Relaxed point defects in AlSnCuS4 (P4122)

Each is one defect in a periodic cell, named by the atoms that it adds and removes. Nearby atoms may have rearranged, and its site needn't be the most stable one. Unless it was free, the lattice is the bulk crystal's, which may come from another functional.

One S vacancy (Al8Cu8S31Sn8, charge +2), loosely relaxed in r2SCAN+rVV10:
55
Lattice="-7.1884 -7.1884 0 7.1884 -7.1884 0 0 -7.1884 10.1599" pbc="T T T"
S 1.715 -10.905 0.03
S 1.653 -3.782 0.036
S -1.673 -3.74 0.004
S 5.479 -7.162 0.122
S -1.645 -7.108 0.196
Cu -5.464 -9.025 1.223
Cu 1.737 -8.977 1.233
S 0.02 -12.674 2.427
Al -1.706 -14.35 2.532
S -3.435 -12.669 2.536
Sn -1.678 -10.806 2.533
Sn 5.291 -10.616 2.52
S -3.568 -9.003 2.515
S 3.633 -8.842 2.522
Al -1.947 -7.398 2.542
S -0.044 -16.117 2.642
S -0.051 -8.826 2.649
S -3.403 -5.484 2.571
Cu 1.86 -12.564 3.813
Cu 2.302 -5.374 4.176
S -1.708 -14.408 4.947
S -1.696 -7.194 4.916
S 1.73 -10.637 5.036
Al -0.007 -16.087 5.076
S -5.473 -10.653 5.082
S -1.704 -10.65 5.082
S 5.488 -10.678 5.059
Sn -3.587 -8.92 5.115
Al -0.004 -8.905 5.074
Sn 3.602 -8.892 5.136
S 1.73 -14.421 5.166
S 1.715 -7.216 5.234
Cu -1.883 -12.569 6.296
Cu 5.383 -12.563 6.34
S 0.022 -16.073 7.493
S 0.027 -8.9 7.499
Sn 1.691 -17.964 7.637
Al 1.737 -14.386 7.583
S -3.718 -12.657 7.617
S 0.02 -12.663 7.574
S 3.469 -12.654 7.582
Sn 1.732 -10.761 7.591
Al 1.708 -7.183 7.644
S -3.693 -16.085 7.689
S 3.485 -16.09 7.665
S -7.176 -12.665 7.741
Cu -1.764 -16.154 8.923
Cu -1.78 -9.006 8.9
Al -0.014 -12.662 9.84
S 1.679 -14.318 10.029
S -1.708 -18.086 10.146
S -5.477 -14.357 10.051
Sn 3.605 -12.665 10.123
Al -0.001 -19.849 10.157
Sn -3.611 -12.668 10.153

One S vacancy (Al8Cu8S31Sn8, charge -2), relaxed in r2SCAN+rVV10:
55
Lattice="-7.1884 -7.1884 0 7.1884 -7.1884 0 0 -7.1884 10.1599" pbc="T T T"
S 1.75 -3.704 0.029
S -1.617 -7.225 0.099
S 5.458 -7.152 0.084
Sn -3.649 -5.448 0.409
Cu 1.792 -8.914 1.194
Cu -5.469 -8.979 1.315
S -0.04 -12.707 2.374
Al -1.423 -7.357 2.414
S 0.037 -5.569 2.378
Al -1.712 -14.427 2.517
Sn 5.195 -10.962 2.528
Sn -1.738 -10.804 2.506
S -3.453 -8.799 2.47
S 3.631 -8.727 2.53
S -3.457 -12.652 2.565
S 0.076 -9.037 2.68
S 7.058 -9.008 2.671
Cu 1.828 -5.402 3.815
Cu 1.376 -12.541 4.052
S -1.697 -7.177 4.849
S -1.679 -14.36 4.965
S -5.438 -10.665 5.048
Sn -3.565 -8.891 5.028
Al -0.02 -16.134 5.057
S -1.71 -10.648 5.094
S 1.742 -10.64 5.071
Al 0.027 -8.897 5.091
Sn 3.656 -8.864 5.071
S 1.712 -14.421 5.159
S 1.739 -7.201 5.223
S 5.482 -10.598 5.256
Cu 5.391 -12.582 6.348
Cu -1.86 -12.545 6.407
S 0.082 -16.068 7.474
S 0.048 -8.884 7.461
Sn 1.782 -17.98 7.638
S -3.691 -16.072 7.65
S 3.52 -16.061 7.587
Al 1.736 -14.368 7.589
S 3.48 -12.671 7.565
Sn 1.741 -10.764 7.635
Al -5.424 -14.351 7.667
S -7.143 -12.663 7.692
S 0.052 -12.654 7.699
S -3.693 -12.669 7.765
Cu -1.753 -8.964 8.838
Cu -1.728 -16.212 8.853
S -5.603 -14.41 10.014
S 1.709 -14.316 9.988
Al 0.004 -19.85 10.088
S -1.729 -18.115 10.097
S 1.593 -18.002 10.129
Sn 3.586 -12.672 10.143
Al -0.036 -12.614 10.132
S -1.619 -10.876 10.052

One S vacancy (Al8Cu8S31Sn8, charge +1, atomic moments summing to 0.7 μB), relaxed in r2SCAN+rVV10:
55
Lattice="-7.1884 -7.1884 0 7.1884 -7.1884 0 0 -7.1884 10.1599" pbc="T T T"
S 1.691 -10.885 0.033
Sn -3.617 -5.437 0.022
S 1.636 -3.763 0.038
S 5.469 -7.158 0.108
S -1.662 -7.096 0.188
Cu -5.453 -8.998 1.217
Cu 1.802 -8.969 1.288
S -0.011 -12.672 2.42
Al -1.717 -14.404 2.525
S -3.442 -12.694 2.539
Sn -1.679 -10.806 2.533
S -3.558 -9.026 2.508
S 3.775 -8.996 2.501
Al -1.979 -7.369 2.532
S -0.054 -8.811 2.645
S -3.485 -5.541 2.562
Sn -1.585 -3.654 2.562
S 0.01 -16.025 2.679
Cu 1.805 -12.583 3.817
Cu 2.275 -5.367 4.162
S -1.727 -14.395 4.949
S -1.705 -7.18 4.91
S 1.709 -10.644 5.033
Al -0.022 -16.062 5.091
S -5.485 -10.649 5.083
S -1.712 -10.64 5.085
Sn -3.6 -8.909 5.106
Al -0.007 -8.892 5.059
Sn 3.616 -8.932 5.073
S 1.725 -14.406 5.197
S 5.492 -10.639 5.163
S 1.729 -7.228 5.209
Cu -1.893 -12.559 6.3
Cu 5.373 -12.566 6.367
S 0.026 -16.054 7.517
S 0.026 -8.88 7.483
Sn 1.685 -17.958 7.64
Al 1.735 -14.379 7.609
S -3.728 -12.651 7.618
S 0.026 -12.664 7.567
S 3.461 -12.65 7.596
Sn 1.727 -10.747 7.588
Al 1.724 -7.18 7.63
S -3.705 -16.079 7.665
S 3.472 -16.077 7.657
S -7.171 -12.668 7.739
Cu -1.784 -16.15 8.912
Cu -1.786 -8.987 8.856
Al -0.056 -12.626 9.835
S -5.475 -14.347 10.033
S -1.722 -18.082 10.141
S 1.664 -14.304 10.057
Sn 3.585 -12.659 10.142
S -1.7 -10.923 10.072
Al -0.008 -19.852 10.153

One S vacancy (Al8Cu8S31Sn8, charge -1, atomic moments summing to 0.8 μB), loosely relaxed in r2SCAN+rVV10:
55
Lattice="-7.1884 -7.1884 0 7.1884 -7.1884 0 0 -7.1884 10.1599" pbc="T T T"
S 1.743 -3.708 0.025
S -1.641 -7.2 0.116
S 5.471 -7.154 0.089
Sn -3.623 -5.413 0.399
Cu 1.811 -8.939 1.207
Cu -5.445 -8.985 1.297
S -0.045 -12.699 2.384
Al -1.445 -7.361 2.438
S -0.004 -5.537 2.394
Al -1.712 -14.42 2.518
Sn -1.741 -10.809 2.516
S -3.453 -8.812 2.484
S 3.654 -8.787 2.523
Sn -1.932 -3.722 2.474
S -3.474 -12.659 2.554
S 0.072 -9.031 2.681
S 7.079 -8.998 2.654
Cu 1.813 -5.397 3.804
Cu 1.374 -12.544 4.057
S -1.706 -7.18 4.861
S -1.687 -14.375 4.962
S -5.445 -10.669 5.047
Sn -3.573 -8.895 5.046
Al -0.016 -16.138 5.051
S -1.716 -10.653 5.096
S 1.731 -10.642 5.074
Al 0.025 -8.893 5.097
Sn 3.641 -8.871 5.078
S 1.705 -14.425 5.161
S 5.462 -10.643 5.155
S 1.738 -7.198 5.214
Cu 5.391 -12.572 6.341
Cu -1.859 -12.555 6.4
S 0.059 -16.085 7.472
S 0.055 -8.873 7.475
Sn 1.774 -17.983 7.629
S -3.687 -16.08 7.646
S 3.509 -16.065 7.603
Al 1.725 -14.376 7.591
S 3.479 -12.671 7.568
Sn 1.735 -10.767 7.633
Al -5.415 -14.345 7.665
S -7.146 -12.663 7.699
S 0.045 -12.658 7.702
S -3.684 -12.663 7.772
Cu -1.762 -8.953 8.832
Cu -1.745 -16.192 8.869
S -5.541 -14.372 10.047
S 1.71 -14.327 10
S -1.624 -10.859 10.042
Al 0.006 -19.847 10.098
S -1.726 -18.104 10.114
S 1.616 -18.021 10.141
Sn 3.593 -12.672 10.135
Al -0.021 -12.622 10.126

One Al vacancy (Al7Cu8S32Sn8, charge -3), relaxed in r2SCAN+rVV10:
55
Lattice="-7.1884 -7.1884 0 7.1884 -7.1884 0 0 -7.1884 10.1599" pbc="T T T"
S 1.761 -10.83 0.046
Sn -3.751 -5.497 0.032
S 1.726 -3.758 0.015
S 5.451 -7.237 0.122
S -1.725 -7.122 0.127
Cu -5.308 -9.03 1.232
Cu 1.891 -8.933 1.237
Sn -1.6 -10.833 2.422
S -0.026 -5.475 2.427
Al -1.65 -14.33 2.467
S -3.456 -12.651 2.54
S -0.002 -12.681 2.492
S -3.44 -8.929 2.526
S 3.736 -8.877 2.542
Al -1.725 -7.199 2.528
Sn -1.715 -3.577 2.503
S 0.006 -16.097 2.646
S 0.012 -8.876 2.645
S -3.478 -5.468 2.594
Cu 1.82 -5.382 3.797
Cu 1.768 -12.572 3.869
S -1.722 -7.241 4.943
S -1.705 -14.407 4.951
Al 0.002 -16.103 5.071
S -5.489 -10.668 5.081
S -1.701 -10.669 5.066
S 1.717 -10.654 5.079
S 5.471 -10.654 5.069
Sn -3.596 -8.97 5.071
Al -0.003 -8.916 5.074
Sn 3.593 -8.879 5.072
S 1.72 -14.428 5.203
S 1.703 -7.22 5.195
Cu -1.821 -12.569 6.35
Cu 5.419 -12.575 6.278
S -0.014 -16.066 7.5
S 3.475 -12.657 7.549
S -0.008 -8.907 7.499
S 3.438 -16.117 7.615
Al 1.722 -14.388 7.618
S -3.733 -12.651 7.607
Sn 1.711 -10.766 7.643
S 3.449 -8.879 7.603
Sn 1.6 -18.024 7.723
S 0.023 -12.665 7.721
Al 1.648 -7.141 7.679
S 0 -5.492 7.654
Cu -1.895 -16.122 8.907
Cu -1.883 -9.03 8.913
S -5.452 -14.425 10.024
S 1.722 -14.308 10.018
S -1.763 -18.018 10.103
Sn 3.749 -12.685 10.112
S -1.729 -10.946 10.131
Al -0.002 -12.658 10.154

One Al vacancy (Al7Cu8S32Sn8, charge -2, atomic moments summing to 0.8 μB), relaxed in r2SCAN+rVV10:
55
Lattice="-7.1884 -7.1884 0 7.1884 -7.1884 0 0 -7.1884 10.1599" pbc="T T T"
Sn -3.735 -5.489 0.027
S 1.725 -3.744 0.008
S 1.752 -10.84 0.052
S 5.453 -7.231 0.124
S -1.723 -7.121 0.125
Cu -5.325 -9.019 1.237
Cu 1.881 -8.941 1.234
Sn -1.608 -10.825 2.412
S -0.021 -5.474 2.427
Al -1.663 -14.343 2.474
S 0.005 -12.694 2.487
S -3.451 -12.649 2.54
S -3.445 -8.927 2.526
S 3.731 -8.881 2.541
Al -1.719 -7.197 2.528
Sn -1.712 -3.581 2.51
S 0.009 -8.876 2.641
S -3.465 -5.473 2.595
S 0.003 -16.102 2.652
Cu 1.778 -12.577 3.846
Cu 1.826 -5.378 3.799
S -1.701 -14.402 4.95
S -1.697 -10.676 5.049
S -1.72 -7.243 4.951
Al 0.002 -16.103 5.077
S -5.494 -10.676 5.095
S 1.715 -10.652 5.063
S 5.471 -10.652 5.081
Sn -3.596 -8.97 5.074
Al -0.003 -8.915 5.069
Sn 3.593 -8.874 5.073
S 1.717 -14.431 5.196
S 1.699 -7.214 5.197
Cu -1.827 -12.565 6.348
Cu 5.407 -12.578 6.299
S -0.011 -16.064 7.505
S -0.004 -8.913 7.493
S 3.443 -16.116 7.621
Al 1.717 -14.386 7.618
S 3.464 -12.662 7.552
S -3.738 -12.648 7.607
Sn 1.709 -10.77 7.635
S 3.454 -8.881 7.605
Sn 1.606 -18.014 7.731
S 0.02 -12.662 7.72
Al 1.66 -7.154 7.672
S -0.008 -5.505 7.658
Cu -1.883 -16.129 8.909
Cu -1.865 -9.018 8.909
S -5.455 -14.42 10.021
S 1.722 -14.309 10.021
S -1.754 -18.028 10.092
Sn 3.733 -12.677 10.12
S -1.727 -10.933 10.136
Al -0.001 -12.653 10.154

One Sn vacancy (Al8Cu8S32Sn7, charge -4), relaxed in r2SCAN+rVV10:
55
Lattice="-7.1884 -7.1884 0 7.1884 -7.1884 0 0 -7.1884 10.1599" pbc="T T T"
Al 0.167 -12.677 0.03
S 1.702 -3.746 0.024
S 1.71 -10.891 0.065
S -1.716 -7.174 0.102
S 5.494 -7.124 0.131
Cu -5.488 -8.997 1.224
Cu 1.698 -8.965 1.226
Al -1.819 -7.123 2.404
S -0.046 -5.467 2.412
Sn -1.859 -3.66 2.37
Al -1.708 -14.39 2.537
S -0.018 -12.664 2.47
Sn -1.695 -10.76 2.508
S -3.517 -8.93 2.505
S 3.663 -8.863 2.517
S -3.503 -5.481 2.521
S -3.462 -12.653 2.577
S -0.081 -16.127 2.668
S -0.054 -8.861 2.678
Cu 1.789 -5.379 3.809
Cu 1.884 -12.568 3.856
S -1.721 -7.211 4.943
S -1.697 -14.421 4.962
Al 0 -16.163 5.077
S -5.46 -10.669 5.1
S -1.704 -10.653 5.085
S 1.704 -10.654 5.07
S 5.461 -10.671 5.055
Sn -3.597 -8.909 5.067
Al 0.001 -8.869 5.077
Sn 3.598 -8.911 5.084
S 1.696 -14.421 5.195
S 1.721 -7.21 5.213
Cu -1.879 -12.569 6.303
Cu 5.401 -12.567 6.345
S 0.081 -16.127 7.486
S 0.056 -8.862 7.477
S -3.668 -16.116 7.648
S 3.527 -16.052 7.634
Al 1.709 -14.388 7.618
S -3.686 -12.67 7.632
S 3.466 -12.656 7.575
Sn 1.699 -10.762 7.647
S -7.141 -12.654 7.743
S 0.016 -12.664 7.684
Al -5.369 -14.311 7.75
Sn -5.328 -10.849 7.783
Cu -1.703 -16.186 8.93
Cu -1.704 -8.961 8.922
S 1.693 -14.316 10.024
S -1.704 -18.128 10.13
S -5.472 -14.363 10.052
Al -0.166 -12.677 10.124
S -1.706 -10.89 10.083
Sn 3.592 -12.666 10.156

One Sn vacancy (Al8Cu8S32Sn7, charge -3, atomic moments summing to 0.8 μB), relaxed in r2SCAN+rVV10:
55
Lattice="-7.1884 -7.1884 0 7.1884 -7.1884 0 0 -7.1884 10.1599" pbc="T T T"
Al 0.148 -12.658 0.026
Sn 3.595 -5.474 -0.001
S 1.709 -3.733 0.011
S 1.723 -10.906 0.068
S -1.717 -7.165 0.11
S 5.494 -7.129 0.13
Cu -5.468 -8.976 1.217
Cu 1.697 -8.974 1.217
Al -1.814 -7.119 2.438
S -0.043 -5.466 2.408
Sn -1.859 -3.663 2.377
Al -1.711 -14.389 2.541
S -0.019 -12.666 2.464
Sn -1.701 -10.772 2.528
S -3.512 -8.934 2.517
S 3.664 -8.866 2.508
S -3.505 -5.495 2.508
S -3.469 -12.656 2.575
S -0.075 -16.12 2.657
S -0.057 -8.868 2.67
Cu 1.887 -12.571 3.843
Cu 1.786 -5.375 3.811
S -1.719 -7.216 4.948
S -1.697 -14.419 4.963
S 5.462 -10.671 5.047
Al -0.001 -16.157 5.077
S -5.463 -10.669 5.105
S -1.707 -10.653 5.095
S 1.709 -10.654 5.058
Sn -3.601 -8.911 5.082
Al 0.001 -8.872 5.077
Sn 3.602 -8.911 5.072
S 1.697 -14.42 5.191
S 1.72 -7.215 5.207
Cu -1.885 -12.572 6.311
Cu 5.402 -12.564 6.345
S 0.075 -16.122 7.496
S 0.057 -8.867 7.484
S 3.525 -16.053 7.645
Al 1.711 -14.389 7.614
S -3.683 -12.684 7.645
S 3.469 -12.656 7.581
Sn 1.701 -10.77 7.625
S 3.515 -8.934 7.638
Al -5.373 -14.308 7.715
S -7.144 -12.654 7.744
S 0.02 -12.666 7.688
Sn -5.328 -10.851 7.775
Cu -1.718 -16.164 8.936
Cu -1.699 -8.973 8.935
S -5.471 -14.353 10.043
S 1.696 -14.318 10.025
S -1.708 -18.11 10.142
Al -0.148 -12.659 10.126
S -1.722 -10.907 10.083

One interstitial S atom (Al8Cu8S33Sn8, charge -2), loosely relaxed in r2SCAN+rVV10:
57
Lattice="-7.1884 -7.1884 0 7.1884 -7.1884 0 0 -7.1884 10.1599" pbc="T T T"
Al -0.003 -12.589 0.003
S 1.656 -10.861 0.044
Al -0.003 -5.551 0.005
Sn -3.586 -5.473 0.012
Sn 3.579 -5.463 0
S -1.754 -3.774 0.001
S 1.755 -3.769 0.01
S -1.675 -7.229 0.146
S 5.429 -7.072 0.128
Cu 1.783 -8.98 1.304
Cu -5.476 -8.694 1.52
S -0.025 -12.681 2.438
S -0.005 -5.504 2.437
Sn -1.734 -10.81 2.505
S -3.494 -8.91 2.524
S 3.707 -8.893 2.538
Al -1.727 -7.197 2.527
Al -1.745 -14.356 2.609
S -0.037 -8.91 2.635
Sn -1.748 -3.656 2.581
S -3.452 -12.682 2.659
S -3.472 -5.531 2.66
S -0.089 -16.063 2.869
Cu 1.816 -5.355 3.837
Cu 1.786 -12.625 3.851
S -1.695 -7.244 4.94
S -1.724 -14.398 5.031
S 1.728 -10.683 5.021
Al 0.029 -8.927 4.978
S -5.491 -10.653 5.077
S -1.705 -10.655 5.087
S 5.451 -10.683 5.145
Sn -3.599 -8.918 5.085
Sn 3.589 -8.897 5.089
S 1.717 -7.208 5.133
Al -0.034 -16.117 5.187
S 1.687 -14.432 5.229
Cu 5.391 -12.623 6.319
Cu -1.823 -12.545 6.329
S 0.082 -8.871 7.292
S 0.034 -16.097 7.533
S -3.745 -12.685 7.506
S 3.466 -12.713 7.518
S 3.485 -16.093 7.645
Al 1.722 -14.384 7.642
Sn 1.74 -10.837 7.586
S 3.474 -8.894 7.638
Al 1.739 -7.168 7.558
Sn 1.732 -17.997 7.662
S 0.001 -12.688 7.731
S 0.02 -5.491 7.728
Cu -1.724 -8.638 8.63
Cu -1.786 -16.171 8.863
S 1.678 -14.411 10.026
S -5.444 -14.273 10.037
S -1.668 -18.05 10.122
S -0.024 -9.33 10.158

One interstitial Sn atom (Al8Cu8S32Sn9, charge +4), loosely relaxed in r2SCAN+rVV10:
57
Lattice="-7.1884 -7.1884 0 7.1884 -7.1884 0 0 -7.1884 10.1599" pbc="T T T"
S -1.736 -3.691 0
S -1.658 -7.157 0.109
S 5.452 -7.147 0.124
Cu -5.458 -8.982 1.276
Cu 1.558 -9.03 1.387
S -0.007 -12.661 2.402
S -3.483 -8.905 2.416
S 0.001 -5.489 2.401
S -3.474 -12.681 2.526
S 3.701 -8.917 2.546
Al -1.742 -7.157 2.534
S -3.469 -5.45 2.532
Al -1.691 -14.336 2.607
Sn -1.729 -10.812 2.565
S -0.067 -16.081 2.658
S -0.118 -8.883 2.712
Sn -1.659 -3.648 2.662
Cu 1.829 -12.542 3.798
Cu 1.832 -5.397 3.788
Sn -3.607 -8.877 4.888
S -1.723 -14.386 4.985
S -5.466 -10.644 4.99
S 1.739 -10.633 5.042
S -1.724 -7.2 4.956
Al 0.001 -16.072 5.075
S -1.738 -10.631 5.103
Al 0.002 -8.886 5.074
S 1.723 -14.386 5.165
S 5.467 -10.645 5.156
S 1.727 -7.199 5.195
Sn 3.607 -8.878 5.265
Cu 5.356 -12.585 6.359
Cu -1.827 -12.542 6.35
S 0.119 -8.881 7.436
S 0.068 -16.081 7.492
Al 1.692 -14.336 7.543
Sn -5.531 -10.837 7.484
S 3.486 -16.106 7.605
S 3.476 -12.681 7.626
S -3.717 -12.639 7.619
Sn 1.729 -10.809 7.581
Al 1.742 -7.155 7.617
S -3.704 -16.09 7.739
S 0.009 -12.659 7.747
S -0.002 -5.488 7.747
Cu -1.563 -9.026 8.751
Cu -1.728 -16.168 8.876
S -5.528 -14.346 10.042
S 1.737 -14.336 10.026
S -1.648 -18.062 10.15
S 1.737 -18.069 10.145
Al 0.013 -19.817 10.151
Sn 3.597 -16.158 10.157
Sn -3.593 -12.79 10.155
Al -0.01 -12.628 10.158
Sn 3.597 -12.458 10.157
S 1.65 -10.872 10.158

One interstitial Sn atom (Al8Cu8S32Sn9, charge +2), loosely relaxed in r2SCAN+rVV10:
57
Lattice="-7.1884 -7.1884 0 7.1884 -7.1884 0 0 -7.1884 10.1599" pbc="T T T"
S 1.744 -10.917 0.021
Al 0.007 -5.591 0.01
Sn 3.594 -5.538 0.011
S 1.76 -3.855 0.01
S -1.722 -7.232 0.108
S 5.5 -7.137 0.107
Sn 0.133 -1.918 0.105
Cu 1.819 -9.042 1.29
Cu -5.353 -7.619 2.213
S -0.049 -12.728 2.421
S -0.028 -5.543 2.435
Sn -1.738 -10.832 2.539
S 3.744 -8.965 2.521
S -3.496 -8.92 2.53
Al -1.718 -7.267 2.542
S -0.034 -8.964 2.614
S -3.497 -5.554 2.563
S 3.701 -5.529 2.58
Sn -1.764 -3.73 2.642
S -0.047 -16.1 2.744
Al -1.77 -14.395 2.675
Cu 1.787 -12.674 3.794
Cu 1.794 -5.406 3.812
S -1.714 -14.453 5.032
S 1.709 -10.725 5.021
Al 0.004 -8.963 4.981
S -1.695 -7.272 4.957
S -5.495 -10.702 5.073
S -1.713 -10.693 5.089
Sn 3.593 -8.96 5.08
Sn -3.6 -8.946 5.062
S 1.713 -7.27 5.135
Al -0.018 -16.153 5.213
S 1.681 -14.455 5.211
S 5.476 -10.719 5.156
Cu -1.793 -12.585 6.341
Cu 5.397 -12.662 6.354
S 0.083 -8.94 7.444
Sn 1.772 -10.937 7.537
Al 1.76 -7.201 7.494
Sn 1.7 -18.049 7.616
S 0.019 -16.152 7.564
S 3.408 -16.128 7.592
Al 1.696 -14.439 7.636
S 3.503 -12.757 7.591
S -3.698 -12.714 7.572
S 3.435 -8.968 7.642
S 0.02 -12.727 7.738
S 0.035 -5.548 7.741
Cu -1.856 -8.309 8.357
Cu -1.841 -16.229 8.882
S -1.732 -18.118 10.138
S 1.728 -14.427 10.059
S -5.452 -14.288 10.087
Sn -3.539 -12.671 10.123
Al 0.012 -19.763 10.155
S -1.701 -10.99 10.159

S in place of one Cu atom (Al8Cu7S33Sn8, charge +3), loosely relaxed in r2SCAN+rVV10:
56
Lattice="-7.1884 -7.1884 0 7.1884 -7.1884 0 0 -7.1884 10.1599" pbc="T T T"
S -1.654 -10.935 0.01
Al 0.023 -5.478 0.024
Sn 3.624 -5.492 0.002
S -1.678 -7.192 0.093
S 1.739 -3.725 0.087
S 5.569 -7.122 0.184
Cu 1.761 -9.049 1.26
Cu -5.43 -8.95 1.259
S -3.368 -5.487 2.41
S 0.003 -5.483 2.443
S 0.079 -12.645 2.508
Sn -1.832 -10.665 2.534
S 3.678 -8.96 2.519
S -3.524 -8.847 2.531
Al -1.679 -7.205 2.512
Sn -1.666 -3.585 2.503
S -3.41 -12.672 2.573
Al 5.365 -7.316 2.572
S -0.029 -16.062 2.675
S -0.032 -8.919 2.654
S 1.588 -12.497 3.786
Cu 1.863 -5.392 3.81
S -1.753 -7.193 4.944
S -1.686 -14.402 4.962
Al -0.053 -16.179 5.098
S -5.468 -10.668 5.052
S -1.707 -10.665 5.084
S 5.433 -10.684 5.073
S 1.624 -10.574 5.119
Sn -3.571 -8.935 5.114
Sn 3.633 -8.87 5.086
Al -0.067 -8.836 5.085
S 1.717 -7.23 5.168
S 1.646 -14.522 5.3
Cu -1.768 -12.564 6.343
Cu 5.324 -12.572 6.343
S 0.02 -16.091 7.521
S -3.705 -12.662 7.536
S 0.023 -8.887 7.501
Sn 1.727 -17.96 7.601
S 3.453 -12.652 7.618
S 3.476 -8.924 7.631
Al 1.727 -7.192 7.583
S 0.03 -5.476 7.634
S 3.487 -16.078 7.663
Al 1.709 -14.376 7.725
Sn 1.691 -10.774 7.744
S 0.029 -12.663 7.767
Cu -1.795 -16.216 8.896
Cu -1.772 -8.956 8.904
Al 0.056 -19.843 9.947
S -5.451 -14.333 10.005
Sn -3.525 -12.669 10.042
S 1.734 -14.358 10.098
S -1.675 -10.885 10.12
S 1.735 -18.129 10.155

S in place of one Cu atom (Al8Cu7S33Sn8, charge +1), loosely relaxed in r2SCAN+rVV10:
56
Lattice="-7.1884 -7.1884 0 7.1884 -7.1884 0 0 -7.1884 10.1599" pbc="T T T"
S 1.743 -10.913 0.003
S 1.74 -3.717 0.043
S -1.664 -7.186 0.068
S 5.555 -7.126 0.153
Cu -5.414 -8.982 1.274
Cu 1.785 -9.007 1.275
S -0.015 -12.653 2.421
S 0.021 -5.485 2.406
Sn -1.785 -10.723 2.52
S -3.495 -8.882 2.509
S 3.721 -8.909 2.498
Al -1.704 -7.158 2.484
S -3.396 -5.483 2.478
Sn -1.694 -3.625 2.495
Al -1.749 -14.425 2.558
S -3.449 -12.671 2.56
S -0.044 -8.895 2.645
S -0.032 -16.095 2.671
Cu 1.842 -5.394 3.804
S 1.16 -12.49 4.213
S -1.737 -7.188 4.943
S -1.661 -14.396 4.971
S 1.667 -10.475 5.037
Al -0.025 -16.207 5.099
S -5.441 -10.704 5.059
S -1.687 -10.665 5.09
S 5.45 -10.684 5.076
Sn -3.539 -8.964 5.08
Al -0.046 -8.809 5.083
Sn 3.661 -8.839 5.055
S 1.696 -14.599 5.239
S 1.737 -7.198 5.182
Cu -1.8 -12.564 6.371
Cu 5.353 -12.573 6.361
S 0.021 -16.129 7.52
S 0.025 -8.868 7.505
Sn 1.748 -17.972 7.618
S 3.506 -16.095 7.645
S -3.697 -12.668 7.59
S 3.445 -12.66 7.582
S 3.488 -8.917 7.616
Al 1.744 -7.186 7.61
Al 1.711 -14.414 7.661
S 0.045 -12.669 7.724
Sn 1.696 -10.757 7.683
S 0.04 -5.477 7.676
Cu -1.803 -16.222 8.882
Cu -1.769 -8.958 8.905
Al 0.074 -19.837 10.022
S -5.446 -14.354 10.018
S -1.672 -18.12 10.147
S 1.737 -14.362 10.051
Sn -3.534 -12.677 10.14
Sn 3.618 -12.676 10.149
S -1.672 -10.894 10.108
Al 0.027 -12.665 10.155

S in place of one Al atom (Al7Cu8S33Sn8, charge +1), loosely relaxed in r2SCAN+rVV10:
56
Lattice="-7.1884 -7.1884 0 7.1884 -7.1884 0 0 -7.1884 10.1599" pbc="T T T"
S 1.739 -10.862 0.035
Sn -3.585 -5.445 0.004
S 1.708 -3.702 0.009
S -1.721 -7.152 0.114
S 5.495 -7.198 0.111
Cu -5.398 -8.994 1.284
Cu 1.813 -8.962 1.282
S -0.012 -5.479 2.419
S -3.447 -12.664 2.534
S -0.007 -12.69 2.458
Sn -1.708 -10.766 2.523
S -3.472 -8.899 2.509
S 3.735 -8.9 2.507
Al -1.712 -7.181 2.537
Sn -1.693 -3.599 2.547
Al -1.71 -14.39 2.564
S -3.462 -5.468 2.559
S -0.019 -16.093 2.674
S -0.024 -8.888 2.651
Cu 1.825 -12.578 3.805
Cu 1.833 -5.373 3.786
S -1.705 -14.391 4.966
S 1.721 -10.653 5.049
S -1.711 -7.217 4.958
Al 0.003 -16.094 5.087
S -5.477 -10.668 5.077
S -1.707 -10.666 5.079
S 5.471 -10.654 5.104
Sn -3.594 -8.908 5.071
Al 0.001 -8.905 5.065
Sn 3.596 -8.891 5.074
S 1.715 -14.406 5.195
S 1.708 -7.202 5.187
Cu 5.366 -12.578 6.35
Cu -1.826 -12.562 6.366
S 0.023 -16.077 7.502
S 0.023 -8.903 7.478
Sn 1.705 -17.958 7.63
S 3.473 -16.089 7.638
Al 1.713 -14.37 7.615
S -3.737 -12.66 7.615
S 3.464 -12.661 7.592
Sn 1.695 -10.79 7.606
S 3.453 -8.898 7.642
Al 1.712 -7.198 7.588
S 0.015 -12.666 7.738
S 0.008 -5.503 7.696
Cu -1.815 -16.149 8.869
Cu -1.789 -8.996 8.867
S -5.494 -14.383 10.04
S 1.724 -14.34 10.039
S -1.734 -18.047 10.12
Sn 3.589 -12.629 10.146
S -1.711 -10.893 10.145
S 0.001 -19.906 10.157
Al 0 -12.65 10.158

Cu in place of one S atom (Al8Cu9S31Sn8, charge +1), loosely relaxed in r2SCAN+rVV10:
56
Lattice="-7.1884 -7.1884 0 7.1884 -7.1884 0 0 -7.1884 10.1599" pbc="T T T"
Al -0.005 -12.64 0.016
S -1.722 -10.848 0.002
S 1.669 -10.829 0.076
S 5.447 -7.126 0.108
Sn -3.603 -5.341 0.082
S -1.662 -3.684 0.078
S -1.705 -7.082 0.162
Cu -5.455 -8.958 1.229
Cu 1.775 -8.859 1.368
Cu 0.429 -6.438 2.057
S -0.046 -12.692 2.428
S -3.499 -12.647 2.547
S -3.575 -8.994 2.528
S 3.731 -8.946 2.463
Al 5.387 -7.292 2.501
Sn -1.733 -10.809 2.552
Al -2.031 -7.304 2.567
S -3.392 -5.422 2.607
S -0.028 -16.152 2.659
S -0.069 -8.734 2.698
Sn -0.973 -4.158 2.672
Cu 1.795 -12.545 3.795
Cu 2.006 -5.355 3.997
S -1.739 -14.407 4.923
Sn 3.589 -8.942 4.909
S 1.672 -10.621 5.02
S -1.759 -7.181 4.973
Al -0.036 -16.077 5.075
S 5.526 -10.695 5.083
S -5.486 -10.637 5.118
S -1.722 -10.625 5.096
Sn -3.618 -8.9 5.127
Al -0.028 -8.841 5.118
S 1.702 -14.399 5.152
S 1.7 -7.193 5.218
Cu -1.901 -12.57 6.284
Cu 5.369 -12.548 6.398
S 0.009 -16.028 7.517
Al 1.691 -14.337 7.532
S 0.023 -8.854 7.519
Al -5.44 -14.329 7.643
S 0.015 -12.627 7.563
S 3.437 -12.644 7.596
Sn 1.745 -10.704 7.565
S 3.501 -8.872 7.564
Sn 1.673 -17.931 7.686
S 3.44 -16.038 7.692
S -3.716 -12.593 7.652
S 0.017 -19.829 7.768
Cu -1.831 -16.126 8.891
Cu -1.808 -8.973 8.894
Al -0.094 -12.536 9.829
S -5.446 -14.293 10.06
S 1.629 -14.218 10.148
Sn 3.589 -12.595 10.141
S 1.672 -10.87 10.134
